Relaxed structures from a DFT study of Ta at the coincidence interface of Mo(110) with Ta-terminated WC-type TaN(0001)

They can include metastable forms and reference structures, such as a clean host or a free molecule. Learned potentials proposed many of the starting structures, and made any amorphous part.

A periodic cell (Mo89N42Ta57), relaxed in r2SCAN with the first 43 atoms held:
188
Lattice="0 7.7175 0 -13.6428 0 0 -0.8689 -1.413 24.5561" pbc="T T T"
Mo -1.758 2.197 0.004
N -2.921 0.584 20.647
N -0.978 2.755 20.648
N -3.889 3.339 20.65
N -1.952 5.534 20.647
N -7.773 -1.166 20.66
N -10.701 -0.664 20.681
N -13.643 -0.034 20.654
N -5.828 1.098 20.654
N -8.746 1.564 20.668
N -11.68 2.104 20.679
N -6.8 3.826 20.656
N -9.723 4.302 20.677
N -12.662 4.89 20.669
N -4.857 6.083 20.653
Ta -3.247 -0.994 22.13
Ta -6.16 -0.54 22.134
Ta -9.056 -0.163 22.14
Ta -11.999 0.39 22.127
Ta -1.297 1.133 22.113
Ta -4.219 1.757 22.135
Ta -7.124 2.152 22.134
Ta -10.029 2.562 22.143
Ta -12.984 3.204 22.12
Ta -2.275 3.939 22.121
Ta -5.192 4.478 22.135
Ta -8.088 4.849 22.136
Ta -11.01 5.319 22.138
Ta -13.963 6.031 22.116
Mo -5.319 0.777 24.472
Mo -13.533 0.854 24.507
Mo -8.064 0.914 24.455
Mo -10.793 0.975 24.521
Mo -3.522 3.332 24.538
Mo -14.448 3.413 24.513
Mo -6.231 3.389 24.458
Mo -11.696 3.512 24.545
Mo -8.98 3.528 24.464
Mo -4.416 5.9 24.501
Mo -12.614 6.034 24.532
Mo -7.147 6.01 24.453
Mo -1.721 5.962 24.546
Mo -9.89 6.125 24.488
Mo -8.101 1.011 2.146
Mo -5.386 0.981 2.137
Mo -6.29 3.565 2.13
Mo -7.196 6.148 2.135
Mo -4.48 6.119 2.148
Mo -13.563 0.984 2.214
Mo -10.834 1.015 2.182
Mo -2.659 0.965 2.177
Mo -3.572 3.54 2.165
Mo -0.827 3.545 2.201
Mo -11.748 3.579 2.198
Mo -9.008 3.586 2.16
Mo -12.655 6.141 2.215
Mo -1.742 6.111 2.186
Mo -9.919 6.16 2.169
Mo -12.65 2.28 4.406
Mo -9.92 2.288 4.399
Mo -7.203 2.28 4.386
Mo -4.483 2.269 4.383
Mo -1.753 2.273 4.402
Mo -5.392 4.846 4.381
Mo -2.662 4.84 4.394
Mo -13.568 4.851 4.407
Mo -10.824 4.856 4.407
Mo -8.104 4.856 4.386
Mo -11.737 7.426 4.404
Mo -9.011 7.432 4.392
Mo -6.296 7.421 4.378
Mo -3.573 7.411 4.386
Mo -0.839 7.422 4.407
Mo -13.563 0.992 6.62
Mo -10.831 1 6.639
Mo -8.101 1.004 6.628
Mo -5.386 0.984 6.63
Mo -2.665 0.986 6.618
Mo -11.742 3.567 6.632
Mo -9.014 3.569 6.643
Mo -6.292 3.56 6.637
Mo -3.575 3.559 6.619
Mo -0.835 3.56 6.622
Mo -12.649 6.135 6.624
Mo -9.927 6.134 6.629
Mo -7.2 6.134 6.642
Mo -4.48 6.124 6.621
Mo -1.753 6.135 6.62
Mo -3.568 -0.324 8.842
Mo -0.834 -0.297 8.811
Mo -12.664 2.3 8.847
Mo -4.476 2.253 8.85
Mo -1.744 2.261 8.816
Mo -2.65 4.828 8.831
Mo -13.575 4.856 8.824
Mo -11.767 -0.271 8.86
Ta -9.013 -0.281 8.899
Mo -6.269 -0.313 8.879
Mo -9.929 2.314 8.885
Mo -7.199 2.272 8.894
Mo -8.094 4.837 8.9
Mo -5.384 4.823 8.866
Mo -10.827 4.869 8.873
Mo -2.67 0.927 11.029
Mo -3.571 3.469 11.032
Mo -12.654 6.194 11.046
Mo -5.359 0.884 11.101
Mo -13.574 1.003 11.071
Mo -10.84 1.106 11.095
Mo -6.262 3.486 11.125
Mo -0.844 3.547 11.084
Mo -9.016 3.625 11.136
Mo -11.749 3.663 11.06
Mo -4.463 6.02 11.066
Mo -7.181 6.101 11.135
Mo -1.757 6.107 11.064
Mo -9.946 6.23 11.138
Mo -8.091 1.015 11.152
Ta -6.166 -0.502 13.462
Ta -9.061 -0.129 13.461
Ta -11.99 0.367 13.46
Ta -1.3 1.098 13.477
Ta -4.223 1.77 13.46
Ta -7.131 2.192 13.462
Ta -10.031 2.582 13.455
Ta -12.982 3.166 13.47
Ta -2.276 3.915 13.477
Ta -5.196 4.508 13.459
Ta -8.095 4.886 13.462
Ta -11.004 5.315 13.452
Ta -13.964 5.987 13.473
Ta -3.252 6.716 13.468
N -10.699 -0.662 14.917
N -13.639 -0.054 14.929
N -2.926 0.582 14.946
N -5.829 1.112 14.942
N -8.747 1.579 14.934
N -11.678 2.095 14.912
N -0.977 2.74 14.941
N -3.893 3.343 14.946
N -6.801 3.843 14.942
N -9.721 4.313 14.926
N -12.657 4.871 14.917
N -1.953 5.525 14.945
N -4.861 6.092 14.945
N -7.773 6.569 14.939
Ta -12.009 0.478 16.349
Ta -11.034 5.434 16.349
Ta -6.163 -0.565 16.357
Ta -9.084 -0.065 16.354
Ta -1.292 1.08 16.355
Ta -4.216 1.658 16.356
Ta -7.136 2.174 16.356
Ta -10.059 2.681 16.351
Ta -12.983 3.248 16.352
Ta -2.267 3.852 16.357
Ta -5.189 4.408 16.356
Ta -8.109 4.913 16.355
Ta -13.958 6.023 16.352
Ta -3.242 6.617 16.357
N -10.708 -0.623 17.797
N -13.632 -0.041 17.794
N -2.915 0.549 17.797
N -5.835 1.086 17.799
N -8.758 1.593 17.799
N -11.682 2.138 17.796
N -0.964 2.732 17.795
N -3.889 3.307 17.798
N -6.809 3.827 17.799
N -9.733 4.34 17.799
N -12.657 4.906 17.795
N -1.939 5.502 17.796
N -4.862 6.058 17.798
N -7.783 6.568 17.8
Ta -3.241 -1.1 19.238
Ta -6.162 -0.572 19.241
Ta -9.084 -0.07 19.244
Ta -12.008 0.482 19.241
Ta -1.291 1.085 19.235
Ta -4.215 1.655 19.239
Ta -7.135 2.167 19.241
Ta -10.059 2.678 19.246
Ta -12.983 3.255 19.239
Ta -2.267 3.854 19.236
Ta -5.189 4.404 19.24
Ta -8.11 4.905 19.243
Ta -11.034 5.435 19.244
Ta -13.959 6.029 19.237

A periodic cell (Mo89N42Ta57), relaxed in r2SCAN with the first 43 atoms held:
188
Lattice="0 7.7175 0 -13.6428 0 0 -0.8689 -1.413 24.5561" pbc="T T T"
Mo -1.758 2.197 0.004
N -2.921 0.584 20.647
N -0.978 2.755 20.648
N -3.889 3.339 20.65
N -1.952 5.534 20.647
N -7.773 -1.166 20.66
N -10.701 -0.664 20.681
N -13.643 -0.034 20.654
N -5.828 1.098 20.654
N -8.746 1.564 20.668
N -11.68 2.104 20.679
N -6.8 3.826 20.656
N -9.723 4.302 20.677
N -12.662 4.89 20.669
N -4.857 6.083 20.653
Ta -3.247 -0.994 22.13
Ta -6.16 -0.54 22.134
Ta -9.056 -0.163 22.14
Ta -11.999 0.39 22.127
Ta -1.297 1.133 22.113
Ta -4.219 1.757 22.135
Ta -7.124 2.152 22.134
Ta -10.029 2.562 22.143
Ta -12.984 3.204 22.12
Ta -2.275 3.939 22.121
Ta -5.192 4.478 22.135
Ta -8.088 4.849 22.136
Ta -11.01 5.319 22.138
Ta -13.963 6.031 22.116
Mo -5.319 0.777 24.472
Mo -13.533 0.854 24.507
Mo -8.064 0.914 24.455
Mo -10.793 0.975 24.521
Mo -3.522 3.332 24.538
Mo -14.448 3.413 24.513
Mo -6.231 3.389 24.458
Mo -11.696 3.512 24.545
Mo -8.98 3.528 24.464
Mo -4.416 5.9 24.501
Mo -12.614 6.034 24.532
Mo -7.147 6.01 24.453
Mo -1.721 5.962 24.546
Mo -9.89 6.125 24.488
Mo -8.101 1.01 2.147
Mo -5.385 0.982 2.135
Mo -6.291 3.565 2.131
Mo -7.196 6.149 2.136
Mo -13.562 0.985 2.214
Mo -10.835 1.014 2.18
Mo -2.659 0.964 2.177
Mo -3.571 3.54 2.164
Mo -0.827 3.545 2.2
Mo -11.746 3.58 2.2
Mo -9.008 3.586 2.158
Mo -12.657 6.142 2.214
Mo -4.481 6.119 2.15
Mo -1.741 6.111 2.187
Mo -9.919 6.161 2.169
Mo -12.65 2.279 4.407
Mo -9.917 2.287 4.403
Mo -7.2 2.28 4.381
Mo -4.483 2.269 4.382
Mo -1.751 2.273 4.402
Mo -5.389 4.845 4.378
Mo -2.663 4.84 4.394
Mo -13.566 4.852 4.407
Mo -10.826 4.857 4.402
Mo -8.106 4.858 4.385
Mo -11.735 7.427 4.406
Mo -9.014 7.435 4.394
Mo -6.298 7.423 4.383
Mo -3.572 7.411 4.387
Mo -0.84 7.422 4.406
Mo -13.56 0.989 6.624
Mo -10.834 0.998 6.639
Mo -8.108 0.993 6.642
Mo -5.385 0.985 6.63
Mo -2.665 0.99 6.617
Mo -11.74 3.567 6.632
Mo -9.019 3.559 6.63
Mo -6.294 3.558 6.637
Mo -3.572 3.556 6.615
Mo -0.834 3.563 6.622
Mo -12.649 6.14 6.624
Mo -9.923 6.145 6.643
Mo -7.196 6.145 6.626
Mo -4.479 6.13 6.621
Mo -1.75 6.133 6.62
Mo -3.562 -0.319 8.841
Mo -0.838 -0.298 8.811
Mo -12.662 2.294 8.845
Mo -1.74 2.266 8.816
Mo -2.653 4.827 8.83
Mo -13.569 4.861 8.825
Mo -11.747 -0.269 8.864
Mo -9.022 -0.264 8.896
Mo -6.293 -0.309 8.88
Mo -4.474 2.247 8.853
Mo -9.917 2.294 8.886
Mo -7.188 2.253 8.895
Mo -5.363 4.826 8.863
Mo -10.851 4.873 8.871
Ta -8.105 4.854 8.901
Mo -2.668 0.931 11.031
Mo -3.569 3.467 11.034
Mo -12.653 6.198 11.047
Mo -5.356 0.884 11.102
Mo -13.572 1.001 11.066
Mo -8.098 1.004 11.138
Mo -10.847 1.105 11.093
Mo -6.268 3.486 11.126
Mo -9.028 3.617 11.149
Mo -0.843 3.552 11.083
Mo -11.746 3.663 11.06
Mo -4.463 6.024 11.064
Mo -1.755 6.105 11.063
Mo -9.931 6.234 11.123
Mo -7.173 6.11 11.15
Ta -6.166 -0.503 13.461
Ta -9.062 -0.13 13.459
Ta -11.991 0.366 13.458
Ta -1.299 1.097 13.477
Ta -4.225 1.771 13.46
Ta -7.132 2.192 13.464
Ta -10.028 2.58 13.453
Ta -12.981 3.164 13.47
Ta -2.276 3.914 13.478
Ta -5.196 4.506 13.46
Ta -8.097 4.888 13.463
Ta -11.007 5.318 13.453
Ta -13.964 5.986 13.474
Ta -3.252 6.715 13.468
N -10.699 -0.662 14.917
N -13.639 -0.055 14.929
N -2.926 0.581 14.945
N -5.83 1.113 14.943
N -8.746 1.579 14.935
N -11.678 2.095 14.912
N -0.976 2.739 14.941
N -3.893 3.343 14.947
N -6.801 3.842 14.942
N -9.722 4.313 14.925
N -12.657 4.871 14.917
N -1.953 5.525 14.945
N -4.861 6.092 14.944
N -7.774 6.569 14.94
Ta -12.008 0.478 16.349
Ta -11.034 5.434 16.349
Ta -6.163 -0.565 16.356
Ta -9.084 -0.065 16.354
Ta -1.292 1.08 16.355
Ta -4.216 1.657 16.356
Ta -7.136 2.174 16.356
Ta -10.059 2.681 16.351
Ta -12.983 3.248 16.352
Ta -2.267 3.852 16.358
Ta -5.19 4.408 16.357
Ta -8.11 4.912 16.355
Ta -13.958 6.023 16.353
Ta -3.242 6.617 16.357
N -10.708 -0.623 17.797
N -13.632 -0.041 17.794
N -2.915 0.549 17.796
N -5.835 1.085 17.799
N -8.758 1.593 17.799
N -11.682 2.139 17.796
N -0.964 2.732 17.795
N -3.889 3.307 17.798
N -6.809 3.827 17.799
N -9.733 4.34 17.799
N -12.657 4.906 17.795
N -1.939 5.502 17.796
N -4.862 6.058 17.798
N -7.783 6.568 17.799
Ta -3.241 -1.1 19.238
Ta -6.162 -0.572 19.241
Ta -9.084 -0.071 19.244
Ta -12.008 0.482 19.241
Ta -1.291 1.085 19.235
Ta -4.215 1.655 19.239
Ta -7.135 2.167 19.241
Ta -10.059 2.678 19.245
Ta -12.983 3.254 19.239
Ta -2.267 3.854 19.236
Ta -5.189 4.403 19.24
Ta -8.11 4.905 19.243
Ta -11.034 5.435 19.244
Ta -13.959 6.029 19.237

A periodic cell (Mo89N42Ta57), relaxed in r2SCAN with the first 43 atoms held:
188
Lattice="0 7.7175 0 -13.6428 0 0 -0.8689 -1.413 24.5561" pbc="T T T"
Mo -1.758 2.197 0.004
N -2.921 0.584 20.647
N -0.978 2.755 20.648
N -3.889 3.339 20.65
N -1.952 5.534 20.647
N -7.773 -1.166 20.66
N -10.701 -0.664 20.681
N -13.643 -0.034 20.654
N -5.828 1.098 20.654
N -8.746 1.564 20.668
N -11.68 2.104 20.679
N -6.8 3.826 20.656
N -9.723 4.302 20.677
N -12.662 4.89 20.669
N -4.857 6.083 20.653
Ta -3.247 -0.994 22.13
Ta -6.16 -0.54 22.134
Ta -9.056 -0.163 22.14
Ta -11.999 0.39 22.127
Ta -1.297 1.133 22.113
Ta -4.219 1.757 22.135
Ta -7.124 2.152 22.134
Ta -10.029 2.562 22.143
Ta -12.984 3.204 22.12
Ta -2.275 3.939 22.121
Ta -5.192 4.478 22.135
Ta -8.088 4.849 22.136
Ta -11.01 5.319 22.138
Ta -13.963 6.031 22.116
Mo -5.319 0.777 24.472
Mo -13.533 0.854 24.507
Mo -8.064 0.914 24.455
Mo -10.793 0.975 24.521
Mo -3.522 3.332 24.538
Mo -14.448 3.413 24.513
Mo -6.231 3.389 24.458
Mo -11.696 3.512 24.545
Mo -8.98 3.528 24.464
Mo -4.416 5.9 24.501
Mo -12.614 6.034 24.532
Mo -7.147 6.01 24.453
Mo -1.721 5.962 24.546
Mo -9.89 6.125 24.488
Mo -8.101 1.011 2.145
Mo -5.385 0.981 2.136
Mo -6.291 3.566 2.131
Mo -7.196 6.149 2.137
Mo -4.479 6.119 2.148
Mo -13.561 0.985 2.214
Mo -10.833 1.015 2.183
Mo -2.657 0.965 2.176
Mo -3.572 3.541 2.166
Mo -0.827 3.546 2.2
Mo -11.747 3.581 2.198
Mo -9.008 3.588 2.157
Mo -12.656 6.142 2.214
Mo -1.741 6.111 2.187
Mo -9.92 6.161 2.168
Mo -12.649 2.281 4.406
Mo -9.919 2.289 4.399
Mo -7.202 2.283 4.38
Mo -4.48 2.269 4.379
Mo -1.751 2.273 4.402
Mo -5.391 4.847 4.383
Mo -2.661 4.841 4.394
Mo -13.567 4.852 4.407
Mo -10.824 4.858 4.405
Mo -8.108 4.861 4.387
Mo -11.735 7.426 4.407
Mo -9.011 7.434 4.397
Mo -6.296 7.423 4.379
Mo -3.572 7.411 4.386
Mo -0.837 7.422 4.406
Mo -13.559 0.993 6.624
Mo -10.831 0.999 6.639
Mo -8.113 0.985 6.628
Mo -5.387 0.983 6.63
Mo -2.661 0.987 6.614
Mo -11.739 3.573 6.632
Mo -9.016 3.571 6.644
Mo -6.29 3.569 6.622
Mo -3.571 3.562 6.615
Mo -0.832 3.562 6.622
Mo -12.646 6.138 6.628
Mo -9.925 6.144 6.644
Mo -7.202 6.136 6.639
Mo -4.477 6.13 6.621
Mo -1.75 6.137 6.62
Mo -3.56 -0.324 8.844
Mo -0.834 -0.293 8.811
Mo -12.656 2.3 8.846
Mo -4.454 2.251 8.849
Mo -1.743 2.266 8.815
Mo -2.647 4.833 8.83
Mo -13.573 4.861 8.825
Mo -11.744 -0.274 8.861
Mo -9.01 -0.283 8.896
Mo -6.283 -0.329 8.88
Mo -9.942 2.299 8.884
Ta -7.198 2.271 8.896
Mo -5.386 4.83 8.863
Mo -10.831 4.876 8.876
Mo -8.116 4.871 8.901
Mo -2.666 0.931 11.034
Mo -3.567 3.472 11.033
Mo -12.651 6.197 11.043
Mo -5.363 0.884 11.103
Mo -13.57 1.008 11.064
Mo -10.844 1.107 11.094
Mo -6.258 3.494 11.142
Mo -9.016 3.624 11.136
Mo -0.841 3.551 11.083
Mo -11.746 3.669 11.062
Mo -4.46 6.025 11.065
Mo -7.181 6.1 11.135
Mo -1.754 6.111 11.066
Mo -9.938 6.234 11.121
Mo -8.109 0.996 11.151
Ta -6.168 -0.503 13.463
Ta -9.06 -0.132 13.457
Ta -11.991 0.365 13.458
Ta -1.299 1.095 13.477
Ta -4.224 1.769 13.461
Ta -7.135 2.193 13.464
Ta -10.031 2.583 13.455
Ta -12.981 3.163 13.47
Ta -2.275 3.913 13.477
Ta -5.195 4.506 13.459
Ta -8.098 4.886 13.463
Ta -11.006 5.316 13.451
Ta -13.963 5.985 13.474
Ta -3.254 6.716 13.468
N -10.699 -0.663 14.916
N -13.639 -0.056 14.928
N -2.926 0.581 14.946
N -5.83 1.112 14.942
N -8.748 1.579 14.934
N -11.678 2.094 14.913
N -0.977 2.739 14.941
N -3.893 3.342 14.947
N -6.802 3.842 14.942
N -9.722 4.312 14.926
N -12.657 4.87 14.916
N -1.953 5.524 14.945
N -4.861 6.092 14.945
N -7.773 6.568 14.94
Ta -12.008 0.478 16.349
Ta -11.034 5.433 16.349
Ta -6.163 -0.566 16.357
Ta -9.084 -0.065 16.353
Ta -1.292 1.08 16.355
Ta -4.216 1.657 16.356
Ta -7.136 2.174 16.356
Ta -10.059 2.68 16.351
Ta -12.983 3.247 16.352
Ta -2.267 3.851 16.357
Ta -5.19 4.408 16.357
Ta -8.11 4.912 16.355
Ta -13.958 6.022 16.352
Ta -3.242 6.616 16.357
N -10.708 -0.623 17.797
N -13.632 -0.041 17.794
N -2.915 0.549 17.796
N -5.835 1.085 17.799
N -8.758 1.593 17.799
N -11.682 2.138 17.796
N -0.964 2.732 17.795
N -3.889 3.307 17.798
N -6.809 3.827 17.799
N -9.733 4.34 17.799
N -12.657 4.906 17.795
N -1.939 5.502 17.796
N -4.862 6.058 17.799
N -7.783 6.568 17.8
Ta -3.241 -1.1 19.238
Ta -6.162 -0.572 19.241
Ta -9.085 -0.071 19.244
Ta -12.008 0.482 19.241
Ta -1.291 1.085 19.235
Ta -4.215 1.655 19.239
Ta -7.135 2.167 19.241
Ta -10.059 2.678 19.246
Ta -12.983 3.254 19.239
Ta -2.267 3.854 19.236
Ta -5.189 4.403 19.24
Ta -8.11 4.905 19.243
Ta -11.034 5.434 19.244
Ta -13.959 6.029 19.237

A periodic cell (Mo89N42Ta57), relaxed in r2SCAN with the first 43 atoms held:
188
Lattice="0 7.7175 0 -13.6428 0 0 -0.8689 -1.413 24.5561" pbc="T T T"
Mo -1.758 2.197 0.004
N -2.921 0.584 20.647
N -0.978 2.755 20.648
N -3.889 3.339 20.65
N -1.952 5.534 20.647
N -7.773 -1.166 20.66
N -10.701 -0.664 20.681
N -13.643 -0.034 20.654
N -5.828 1.098 20.654
N -8.746 1.564 20.668
N -11.68 2.104 20.679
N -6.8 3.826 20.656
N -9.723 4.302 20.677
N -12.662 4.89 20.669
N -4.857 6.083 20.653
Ta -3.247 -0.994 22.13
Ta -6.16 -0.54 22.134
Ta -9.056 -0.163 22.14
Ta -11.999 0.39 22.127
Ta -1.297 1.133 22.113
Ta -4.219 1.757 22.135
Ta -7.124 2.152 22.134
Ta -10.029 2.562 22.143
Ta -12.984 3.204 22.12
Ta -2.275 3.939 22.121
Ta -5.192 4.478 22.135
Ta -8.088 4.849 22.136
Ta -11.01 5.319 22.138
Ta -13.963 6.031 22.116
Mo -5.319 0.777 24.472
Mo -13.533 0.854 24.507
Mo -8.064 0.914 24.455
Mo -10.793 0.975 24.521
Mo -3.522 3.332 24.538
Mo -14.448 3.413 24.513
Mo -6.231 3.389 24.458
Mo -11.696 3.512 24.545
Mo -8.98 3.528 24.464
Mo -4.416 5.9 24.501
Mo -12.614 6.034 24.532
Mo -7.147 6.01 24.453
Mo -1.721 5.962 24.546
Mo -9.89 6.125 24.488
Mo -8.101 1.011 2.145
Mo -5.385 0.982 2.135
Mo -6.292 3.565 2.132
Mo -7.195 6.15 2.134
Mo -4.481 6.119 2.149
Mo -13.561 0.985 2.215
Mo -10.835 1.014 2.182
Mo -2.66 0.965 2.177
Mo -3.573 3.541 2.165
Mo -0.829 3.545 2.2
Mo -11.748 3.581 2.199
Mo -9.008 3.587 2.158
Mo -12.658 6.142 2.213
Mo -1.742 6.112 2.187
Mo -9.919 6.16 2.171
Mo -12.653 2.282 4.404
Mo -9.918 2.287 4.398
Mo -7.201 2.281 4.381
Mo -4.484 2.271 4.382
Mo -1.753 2.275 4.402
Mo -5.392 4.848 4.382
Mo -2.665 4.842 4.393
Mo -13.568 4.854 4.407
Mo -10.827 4.858 4.403
Mo -8.107 4.858 4.391
Mo -11.735 7.427 4.408
Mo -9.009 7.432 4.393
Mo -6.299 7.424 4.381
Mo -3.573 7.413 4.386
Mo -0.841 7.424 4.407
Mo -13.564 0.99 6.621
Mo -10.837 0.992 6.625
Mo -8.107 0.996 6.644
Mo -5.388 0.982 6.629
Mo -2.668 0.991 6.618
Mo -11.74 3.573 6.633
Mo -9.007 3.582 6.629
Mo -6.294 3.563 6.637
Mo -3.576 3.558 6.619
Mo -0.839 3.567 6.618
Mo -12.653 6.138 6.624
Mo -9.922 6.147 6.643
Mo -7.199 6.139 6.642
Mo -4.483 6.13 6.624
Mo -1.754 6.135 6.62
Mo -3.565 -0.318 8.842
Mo -0.842 -0.297 8.81
Mo -12.685 2.302 8.844
Mo -1.741 2.267 8.815
Mo -2.655 4.828 8.831
Mo -13.578 4.866 8.827
Mo -11.745 -0.27 8.862
Mo -9.002 -0.295 8.897
Mo -6.29 -0.311 8.881
Ta -9.922 2.302 8.89
Mo -7.176 2.272 8.892
Mo -4.483 2.252 8.851
Mo -5.387 4.834 8.863
Mo -10.839 4.895 8.872
Mo -8.106 4.86 8.9
Mo -2.673 0.935 11.03
Mo -3.574 3.472 11.029
Mo -12.657 6.2 11.046
Mo -5.36 0.884 11.102
Mo -13.578 1.007 11.067
Mo -8.097 1.008 11.137
Mo -10.858 1.109 11.115
Mo -6.267 3.49 11.124
Mo -9.012 3.639 11.148
Mo -0.849 3.555 11.089
Mo -11.743 3.669 11.063
Mo -4.468 6.028 11.062
Mo -7.177 6.105 11.134
Mo -1.758 6.109 11.066
Mo -9.934 6.241 11.124
Ta -6.166 -0.501 13.461
Ta -9.057 -0.131 13.46
Ta -11.987 0.36 13.459
Ta -1.298 1.093 13.477
Ta -4.222 1.769 13.461
Ta -7.13 2.193 13.464
Ta -10.029 2.583 13.457
Ta -12.978 3.16 13.47
Ta -2.275 3.91 13.478
Ta -5.195 4.506 13.459
Ta -8.093 4.886 13.46
Ta -11.006 5.316 13.453
Ta -13.964 5.983 13.474
Ta -3.251 6.713 13.468
N -10.696 -0.663 14.917
N -13.638 -0.057 14.928
N -2.925 0.58 14.945
N -5.829 1.112 14.943
N -8.745 1.579 14.934
N -11.676 2.093 14.913
N -0.975 2.737 14.941
N -3.893 3.342 14.947
N -6.8 3.842 14.942
N -9.721 4.312 14.926
N -12.656 4.869 14.916
N -1.952 5.523 14.945
N -4.86 6.091 14.944
N -7.772 6.569 14.94
Ta -12.008 0.477 16.35
Ta -11.033 5.433 16.349
Ta -6.162 -0.566 16.356
Ta -9.083 -0.066 16.354
Ta -1.291 1.079 16.355
Ta -4.215 1.656 16.356
Ta -7.135 2.174 16.356
Ta -10.058 2.68 16.352
Ta -12.982 3.247 16.351
Ta -2.266 3.85 16.358
Ta -5.189 4.407 16.356
Ta -8.109 4.912 16.355
Ta -13.957 6.021 16.353
Ta -3.241 6.616 16.357
N -10.707 -0.624 17.797
N -13.632 -0.041 17.794
N -2.914 0.548 17.796
N -5.835 1.085 17.799
N -8.757 1.593 17.8
N -11.681 2.138 17.796
N -0.964 2.731 17.795
N -3.888 3.306 17.798
N -6.808 3.827 17.799
N -9.732 4.34 17.799
N -12.657 4.905 17.795
N -1.939 5.501 17.796
N -4.861 6.057 17.798
N -7.782 6.567 17.8
Ta -3.241 -1.101 19.238
Ta -6.162 -0.572 19.241
Ta -9.084 -0.071 19.244
Ta -12.008 0.482 19.241
Ta -1.291 1.085 19.235
Ta -4.215 1.655 19.239
Ta -7.135 2.167 19.241
Ta -10.059 2.678 19.246
Ta -12.982 3.254 19.239
Ta -2.267 3.854 19.236
Ta -5.188 4.403 19.24
Ta -8.11 4.905 19.243
Ta -11.034 5.434 19.244
Ta -13.958 6.029 19.237
